Relaxed crystal structures

SrCuO2(O2) (P-1), relaxed in r2SCAN+U+rVV10:
{"group": "P-1", "cell": {"a": 4.474, "b": 5.66, "c": 6.326, "alpha": 76.75, "beta": 87.42, "gamma": 86.32}, "sites": [["Sr", "2i", 0.2178, 0.0732, 0.2155], ["Cu", "2i", 0.1958, 0.3964, 0.6544], ["O", "2i", 0.0743, 0.7069, 0.5113], ["O", "2i", 0.2703, 0.0976, 0.8126], ["O", "2i", 0.2871, 0.6011, 0.1114], ["O", "2i", 0.4995, 0.5344, 0.7816]]}

CuFeO2 (R-3m), relaxed in r2SCAN:
{"group": "R-3m", "cell": {"a": 3.03, "c": 17.083}, "sites": [["Cu", "3a", 0, 0, 0], ["Fe", "3b", 0, 0, 0.5], ["O", "6c", 0, 0, 0.1067]]}

GdCuO2 (R-3m), relaxed in r2SCAN+U+rVV10:
{"group": "R-3m", "cell": {"a": 3.588, "c": 17.101}, "sites": [["Gd", "3a", 0, 0, 0], ["Cu", "3b", 0, 0, 0.5], ["O", "6c", 0, 0, 0.3938]]}

Cu3VO6 (Cmc21), relaxed in r2SCAN+U+rVV10:
{"group": "Cmc2_1", "cell": {"a": 7.951, "b": 11.636, "c": 5.268}, "sites": [["Cu", "4a", 0, 0.0084, 0], ["Cu", "8b", 0.1795, 0.3945, 0.1276], ["V", "4a", 0, 0.3026, 0.5987], ["O", "4a", 0, 0.3333, 0.9279], ["O", "4a", 0, 0.4245, 0.3931], ["O", "8b", 0.1583, -0.0019, 0.7499], ["O", "8b", 0.1691, 0.2251, 0.5306]]}

Cu11V6O26 (P-1), relaxed in r2SCAN+U+rVV10:
{"group": "P-1", "cell": {"a": 7.977, "b": 8.06, "c": 8.23, "alpha": 106.24, "beta": 107.23, "gamma": 90.6}, "sites": [["Cu", "1a", 0, 0, 0], ["Cu", "2i", 0.1354, 0.7886, 0.2565], ["Cu", "2i", 0.1309, 0.3776, 0.1427], ["Cu", "2i", 0.2818, 0.5776, 0.5068], ["Cu", "2i", 0.2757, 0.1588, 0.8549], ["Cu", "2i", 0.4921, 0.2973, 0.6633], ["V", "2i", 0.0729, 0.1904, 0.4369], ["V", "2i", 0.2708, 0.5875, 0.9347], ["V", "2i", 0.433, 0.0983, 0.2473], ["O", "2i", 0.0207, 1.0017, 0.2487], ["O", "2i", 0.0969, 0.7873, 0.4811], ["O", "2i", 0.1053, 0.3689, 0.3694], ["O", "2i", 0.1181, 0.731, 0.9908], ["O", "2i", 0.1761, 0.3806, 0.9249], ["O", "2i", 0.2407, 0.1234, 0.0751], ["O", "2i", 0.2549, 0.1817, 0.6084], ["O", "2i", 0.2708, 0.5943, 0.2765], ["O", "2i", 0.2873, 0.5673, 0.7341], ["O", "2i", 0.3787, 0.9468, 0.3261], ["O", "2i", 0.3898, 0.9516, 0.8182], ["O", "2i", 0.4728, 0.6667, 0.0859], ["O", "2i", 0.483, 0.2953, 0.423]]}

Cu3SiO4 (I-42m), relaxed in r2SCAN+U+rVV10:
{"group": "I-42m", "cell": {"a": 4.4, "c": 9.053}, "sites": [["Cu", "2a", 0, 0, 0], ["Cu", "4d", 0, 0.5, 0.25], ["Si", "2b", 0, 0, 0.5], ["O", "8i", 0.2168, 0.2168, 0.3983]]}

CuAs2O6 (C2/m), relaxed in r2SCAN+U+rVV10:
{"group": "C2/m", "cell": {"a": 4.73, "b": 8.359, "c": 4.471, "beta": 94.49}, "sites": [["Cu", "2a", 0, 0, 0], ["As", "4h", 0, 0.3319, 0.5], ["O", "4i", 0.3482, 0, 0.2722], ["O", "8j", 0.1979, 0.1817, 0.7255]]}
